Relaxed point defects in NaY2Al7C7 (P-3m1)

Each is one defect in a periodic cell, named by the atoms that it adds and removes. Nearby atoms may have rearranged, and its site needn't be the most stable one. Unless it was free, the lattice is the bulk crystal's, which may come from another functional.

One interstitial He atom (Al56C56HeNa8Y16), relaxed in r2SCAN with the lattice free:
137
Lattice="-3.4245 -5.932 0.0003 -6.8489 0 0 0 0.0026 -43.0483" pbc="T T T"
Y -8.548 -2.971 -43.003
Y -5.123 -2.97 -43.015
Y -6.835 -0.005 -43.013
Y -3.411 -0.005 -43.013
C -6.835 -3.96 -41.393
C -3.412 -3.96 -41.393
C -5.123 -0.993 -41.394
C -1.699 -0.993 -41.389
Al -8.548 -4.948 -40.688
Al -5.123 -4.946 -40.688
Al -6.833 -1.983 -40.689
Al -3.413 -1.983 -40.689
Al -1.699 -0.993 -38.853
Al -6.835 -3.959 -38.844
Al -3.411 -3.959 -38.844
Al -5.123 -0.993 -38.848
C -8.548 -4.948 -38.652
C -5.123 -4.948 -38.651
C -6.835 -1.982 -38.652
C -3.411 -1.982 -38.652
Na -8.548 -2.959 -36.602
Na -5.123 -2.96 -36.601
Na -6.837 -0.015 -36.61
Na -3.41 -0.015 -36.61
C -6.835 -3.959 -34.557
C -3.411 -3.959 -34.557
C -5.123 -0.992 -34.564
C -1.699 -0.992 -34.564
Al -8.548 -4.949 -34.382
Al -5.123 -4.949 -34.381
Al -6.835 -1.979 -34.348
Al -3.411 -1.979 -34.348
Al -6.836 -3.97 -32.522
Al -3.411 -3.97 -32.522
Al -5.123 -0.981 -32.525
Al -1.699 -0.981 -32.525
C -8.548 -4.952 -31.8
C -5.123 -4.952 -31.801
C -6.835 -1.976 -31.839
C -3.411 -1.976 -31.839
Y -8.548 -2.972 -30.224
Y -5.123 -2.972 -30.224
Y -6.835 -0.002 -30.175
Y -3.411 -0.002 -30.175
C -6.835 -3.954 -28.666
C -3.411 -3.954 -28.666
C -5.123 -0.992 -28.502
C -1.699 -0.992 -28.503
Al -8.548 -4.878 -27.872
Al -5.123 -4.879 -27.872
Al -6.836 -2.041 -27.889
Al -3.411 -2.041 -27.889
Al -5.123 -0.983 -26.096
Al -1.699 -0.982 -26.095
C -8.548 -4.94 -25.883
C -5.123 -4.94 -25.883
C -6.835 -1.973 -25.888
C -3.411 -1.973 -25.888
Al -6.835 -3.95 -25.674
Al -3.411 -3.95 -25.674
Al -8.548 -5.01 -23.883
Al -5.123 -5.01 -23.883
Al -6.835 -1.905 -23.899
Al -3.411 -1.905 -23.899
C -6.835 -3.96 -23.277
C -3.411 -3.96 -23.277
C -5.123 -0.982 -23.097
C -1.699 -0.982 -23.098
Y -8.548 -2.968 -21.618
Y -5.123 -2.968 -21.617
Y -6.835 -0.01 -21.522
Y -3.411 -0.01 -21.522
C -6.836 -1.995 -20.042
C -3.411 -1.995 -20.042
C -8.548 -4.949 -19.864
C -5.123 -4.949 -19.86
Al -6.837 -3.899 -19.256
Al -3.409 -3.899 -19.256
Al -5.123 -1.072 -19.241
Al -1.699 -1.074 -19.241
Al -8.548 -4.96 -17.462
Al -5.123 -4.96 -17.473
C -6.835 -3.97 -17.256
C -3.411 -3.97 -17.256
C -5.123 -1.005 -17.253
C -1.699 -1.005 -17.251
Al -6.835 -1.995 -17.041
Al -3.411 -1.995 -17.041
Al -6.834 -4.032 -15.267
Al -3.412 -4.032 -15.267
Al -5.123 -0.937 -15.252
Al -1.699 -0.935 -15.25
C -6.834 -1.985 -14.64
C -3.412 -1.985 -14.64
C -8.548 -4.958 -14.476
C -5.123 -4.956 -14.466
Y -8.548 -2.975 -12.969
Y -5.123 -2.976 -12.963
Y -6.835 -0.006 -12.913
Y -3.412 -0.006 -12.913
C -6.84 -3.954 -11.349
C -3.407 -3.954 -11.349
C -5.123 -1 -11.271
C -1.699 -1.006 -11.311
Al -8.548 -4.929 -10.612
Al -5.123 -4.938 -10.632
Al -6.844 -2 -10.609
Al -3.403 -2 -10.609
Al -5.123 -0.997 -8.809
Al -1.699 -0.99 -8.773
Al -6.83 -3.963 -8.74
Al -3.417 -3.963 -8.74
C -8.548 -4.949 -8.564
C -5.123 -4.948 -8.635
C -6.835 -1.984 -8.557
C -3.411 -1.984 -8.557
Na -8.548 -2.963 -6.451
Na -6.751 -0.067 -6.452
Na -3.496 -0.067 -6.452
Na -5.123 -2.869 -6.442
He -5.123 -4.953 -6.238
C -6.835 -3.962 -4.315
C -3.411 -3.962 -4.315
C -5.123 -0.996 -4.341
C -1.699 -0.996 -4.315
Al -5.123 -4.951 -4.063
Al -8.548 -4.943 -4.144
Al -6.842 -1.989 -4.137
Al -3.404 -1.989 -4.137
Al -6.851 -3.955 -2.283
Al -3.396 -3.955 -2.283
Al -5.123 -0.994 -2.292
Al -1.699 -1.012 -2.283
C -8.548 -4.953 -1.57
C -5.123 -4.951 -1.608
C -6.833 -1.983 -1.574
C -3.413 -1.983 -1.574
